Relaxed surfaces of Ba2CdSeO6 (Fm-3m)

Miller indices refer to the conventional cell with roughly a = 8.2 Å. A slab's termination, or an adsorbate's site, needn't be the most stable one. Unless it was free, the lattice is the bulk crystal's, which may come from another functional.

A (311) slab (20 Ba, 10 Cd, 60 O and 10 Se atoms), relaxed in r2SCAN with the first 38 atoms held:
100
Lattice="10.0107 0 0 3.3369 11.0673 0 0 0 28.1223" pbc="T T F"
O 1.488 0.897 12.146
O 2.412 3.963 12.146
O 3.156 6.431 12.146
O 4.081 9.497 12.146
Ba 6.674 1.006 12.213
Ba 8.342 6.54 12.213
O 7.418 3.8 12.413
O 9.086 9.334 12.413
Cd 3.337 2.012 12.829
Cd 5.005 7.546 12.829
O 9.267 0.224 13.245
O 10.935 5.758 13.245
Ba 10.011 3.018 13.445
Ba 11.679 8.552 13.445
O 4.261 0.061 13.512
O 5.186 3.127 13.512
O 5.93 5.595 13.512
O 6.854 8.661 13.512
Se 6.674 4.024 14.061
Se 8.342 9.558 14.061
O 7.418 2.454 14.611
O 8.162 4.922 14.611
O 9.086 7.988 14.611
O 9.83 10.455 14.611
Ba 3.337 5.031 14.677
Ba 5.005 10.564 14.677
O 2.412 2.291 14.877
O 4.081 7.825 14.877
Cd 8.342 0.503 15.293
Cd 10.011 6.037 15.293
O 5.93 4.249 15.71
O 7.598 9.782 15.71
Ba 5.005 1.509 15.91
Ba 6.674 7.043 15.91
O 10.191 1.618 15.976
O 10.935 4.085 15.976
O 11.86 7.152 15.976
O 12.604 9.619 15.976
O 7.646 6.35 7.673
O 6.343 1.921 7.764
Cd 7.07 4.057 7.797
O 3.894 2.236 8.312
O 9.131 3.598 8.412
Ba 10.17 6.2 8.444
O 5.867 8.301 8.449
Ba 8.332 0.214 8.459
O 11.193 8.761 8.527
O 5.715 5.539 8.88
Se 6.694 6.984 8.999
Se 5.231 1.691 9.133
O 5.688 0.052 9.379
O 8.205 7.557 9.744
Ba 1.628 2.559 9.768
Ba 3.344 8.041 9.775
O 4.065 10.854 9.947
O 2.358 5.317 9.961
O 6.281 2.677 10.099
Cd 9.973 9.031 10.254
Cd 8.391 3.484 10.398
O 4.127 1.575 10.702
O 5.992 7.117 10.776
Ba 6.603 10.044 10.883
O 9.254 1.562 11.027
O 11.848 10.188 11.045
Ba 4.843 4.589 11.125
O 10.162 4.655 11.068
O 10.921 7.109 11.07
Se 10.006 0.001 11.573
Se 11.652 5.552 11.583
Se 1.696 2.497 16.54
Se 3.342 8.048 16.549
Ba 8.505 3.46 16.997
O 2.427 0.939 17.052
O 3.186 3.394 17.054
O 4.093 6.486 17.095
O 4.837 8.928 17.077
Ba 10.082 9.072 17.24
O 7.356 0.932 17.346
O 9.221 6.474 17.42
Cd 4.957 4.565 17.725
Cd 6.712 10.085 17.869
O 7.067 5.372 18.023
O 0.979 2.732 18.161
O 2.609 8.263 18.175
Ba 10.004 0.007 18.348
O 5.142 0.491 18.378
Ba 1.709 5.49 18.354
O 7.66 7.997 18.743
Se 8.117 6.358 18.989
Se 6.654 1.065 19.123
O 7.633 2.51 19.243
O 5.492 10.355 19.595
Ba 3.177 1.849 19.678
O 4.216 4.451 19.71
Ba 5.015 7.835 19.664
O 10.817 10.815 19.674
O 9.454 5.813 19.811
Cd 6.277 3.992 20.325
O 5.702 1.699 20.45
O 7.005 6.127 20.358

A (311) slab (10 Ba, 5 Cd, 30 O and 5 Se atoms), relaxed in r2SCAN with the first 20 atoms held:
50
Lattice="5.7797 0 0 -2.8898 9.5845 0 0 0 27.7062" pbc="T T F"
Se 0 0 11.597
O 1.289 1.166 12.146
O 4.491 1.166 12.146
Ba 2.89 6.099 12.213
O 0 6.005 12.413
Cd 2.89 2.614 12.829
O 2.89 8.808 13.245
Ba 0 8.713 13.445
O 1.289 4.062 13.512
O 4.491 4.062 13.512
Se 0 5.228 14.061
O -1.289 6.393 14.611
O 1.289 6.393 14.611
Ba 0 1.743 14.677
O 2.89 1.648 14.877
Cd 2.89 7.842 15.293
O 0 4.451 15.71
Ba 2.89 4.357 15.91
O -1.289 9.29 15.976
O 1.289 9.29 15.976
O 3.29 3.017 7.92
Cd -0.277 2.843 7.993
O -0.099 8.303 8.135
O 1.245 4.383 8.176
Ba 3.059 8.389 8.403
Cd 0.268 6.408 8.799
Se 2.847 4.367 8.952
O -1.207 4.77 9.092
O 0.043 1.218 9.279
O 2.465 6.027 9.432
Ba 2.912 0.781 9.707
O 2.646 3.592 10.475
O 1.664 8.607 10.835
O -1.642 8.602 10.861
Ba -0.017 3.484 11.226
Se 2.89 0.886 16.57
O 1.599 2.063 17.04
O 4.171 2.068 17.026
O 2.877 6.753 17.168
Ba 0.001 7.03 17.334
Cd 0.026 3.482 18.016
O 2.893 0.16 18.178
O 4.104 4.869 18.534
Ba 2.893 9.572 18.485
O 1.721 4.833 18.573
Se 2.895 6.178 18.806
O 1.663 7.151 19.45
O -1.664 7.165 19.452
Ba 2.977 2.559 19.555
O -0.173 2.173 19.68

A (100) slab (6 Ba, 3 Cd, 18 O and 3 Se atoms), relaxed in r2SCAN with the first 10 atoms held:
30
Lattice="5.7797 0 0 0 5.7797 0 0 0 26.2383" pbc="T T F"
O 2.89 2.89 11.987
Ba 2.89 0 12.208
Ba 0 2.89 12.208
O 0 0 12.429
Se 0 0 14.251
O 1.289 1.289 14.251
O 4.491 1.289 14.251
Cd 2.89 2.89 14.251
O 1.289 4.491 14.251
O 4.491 4.491 14.251
O 0 0 7.938
Ba 2.89 0 8.252
Ba 0 2.89 8.252
O 2.89 2.89 8.319
Cd 0 0 10.104
O 1.608 1.608 10.147
O 4.172 1.608 10.147
Se 2.89 2.89 10.146
O 1.608 4.172 10.147
O 4.172 4.172 10.147
O 0 0 16.119
Ba 2.89 0 16.346
Ba 0 2.89 16.346
O 2.89 2.89 16.419
Se 2.89 2.89 18.144
O 1.637 1.637 18.312
O 4.143 1.637 18.312
O 1.637 4.143 18.312
O 4.143 4.143 18.312
Cd 0 0 18.467

A (210) slab (12 Ba, 6 Cd, 36 O and 6 Se atoms), relaxed in r2SCAN:
60
Lattice="8.1737 0 0 -4.0869 9.1385 0 0 0 26.7662" pbc="T T F"
O 0.097 4.555 7.48
Ba 2.1 8.376 8.079
O 2.225 5.862 8.632
O 4.341 1.093 8.805
Se -0.211 5.392 8.829
Cd 4.213 5.619 8.802
O -1.904 5.174 9.018
O -0.038 0.884 9.091
O -0.113 7.036 9.062
Ba 2.156 2.51 9.515
Ba 6.093 2.578 9.878
O 4.192 7.566 9.878
O 0.247 4.599 10.249
Se 0.045 0.028 10.647
Cd -0.061 9.102 10.57
O 2.274 9.045 10.674
O 1.829 0.154 10.766
O 4.046 4.421 10.841
O -0.084 1.66 11.518
Ba 2.142 6.383 11.508
Ba -2.12 6.457 11.634
O 4.099 2.033 11.775
O 4.126 8.33 12.303
Cd 0.033 3.633 12.459
O 2.268 3.667 12.531
Se 4.076 3.669 12.495
O 5.924 3.715 12.47
O -0.035 8.017 12.556
O 4.088 5.349 13.267
Ba 6.13 0.875 13.372
Ba 2.044 0.953 13.395
O -0.001 5.617 13.499
O 4.121 2.949 14.21
O 1.819 7.299 14.236
O -1.838 7.251 14.296
Se 0.011 7.297 14.272
Cd 4.053 7.333 14.307
O -0.039 2.636 14.463
O -0.012 8.933 14.991
Ba -1.967 4.509 15.132
O 0.084 0.168 15.248
Ba 1.945 4.583 15.258
O 0.04 6.545 15.926
O 6.344 1.674 16
Se -0.045 1.8 16.12
O 1.813 1.922 16.093
Cd 4.147 1.864 16.196
O 3.84 6.367 16.518
O -0.105 3.4 16.888
Ba -2.006 8.388 16.888
Ba 1.931 8.456 17.251
O 0.038 0.943 17.675
O 4.2 3.93 17.704
O -2.183 5.793 17.748
Se 4.298 5.575 17.937
O 3.832 0.735 17.961
Cd -0.126 5.348 17.964
O 1.862 5.104 18.134
Ba 1.987 2.59 18.688
O 3.989 6.412 19.286

A (111) slab (12 Ba, 6 Cd, 36 O and 6 Se atoms), relaxed in r2SCAN:
60
Lattice="5.7797 0 0 0 10.0107 0 0 0 29.9573" pbc="T T F"
Cd 5.526 3.49 8.307
O 3.603 4.146 8.682
Ba 5.688 6.973 9.018
Ba 2.791 1.472 9.126
O 0.024 1.607 9.207
O 2.802 6.558 9.23
O 1.198 9.305 9.242
O 4.417 9.382 9.239
O 1.179 4.587 9.313
Se 2.779 5.07 10.112
Se 5.715 0.018 10.209
O 2.802 3.471 11.05
O 4.323 5.552 10.988
O 1.254 0.752 11.318
O 4.468 0.837 11.307
Ba 2.825 8.359 11.337
O 5.676 8.526 11.306
O 1.737 5.796 11.447
Ba 5.767 3.314 11.532
Cd 5.723 6.653 12.538
Cd 2.849 1.683 12.591
Ba 2.851 5.031 13.789
Ba 5.735 9.974 13.768
O 1.236 2.603 13.875
O 4.427 2.6 13.92
O 5.72 4.832 13.919
O 1.526 7.622 13.93
O 4.11 7.566 13.858
O 2.853 9.836 13.912
Se 5.74 3.332 14.953
Se 2.85 8.338 14.953
O 5.759 1.832 15.987
O 1.272 4.064 15.985
O 4.463 4.061 16.03
O 2.847 6.839 15.994
O 1.589 9.11 16.048
O 4.173 9.054 15.976
Ba 2.848 1.632 16.116
Ba 5.744 6.701 16.138
Cd 2.85 4.98 17.314
Cd 5.756 0.011 17.369
Ba 5.711 3.35 18.373
O 3.962 0.87 18.458
O 1.232 5.828 18.598
O 4.446 5.912 18.588
O 0.023 8.149 18.601
Ba 2.874 8.316 18.569
O 1.375 1.112 18.921
O 2.895 3.193 18.858
Se 5.764 6.645 19.697
Se 2.921 1.594 19.794
O 4.521 2.077 20.592
O 2.9 0.106 20.676
O 5.678 5.056 20.697
O 1.283 7.293 20.667
O 4.502 7.368 20.664
Ba 2.909 5.192 20.78
Ba 0.011 9.7 20.89
O 2.1 2.516 21.228
Cd 0.176 3.172 21.597
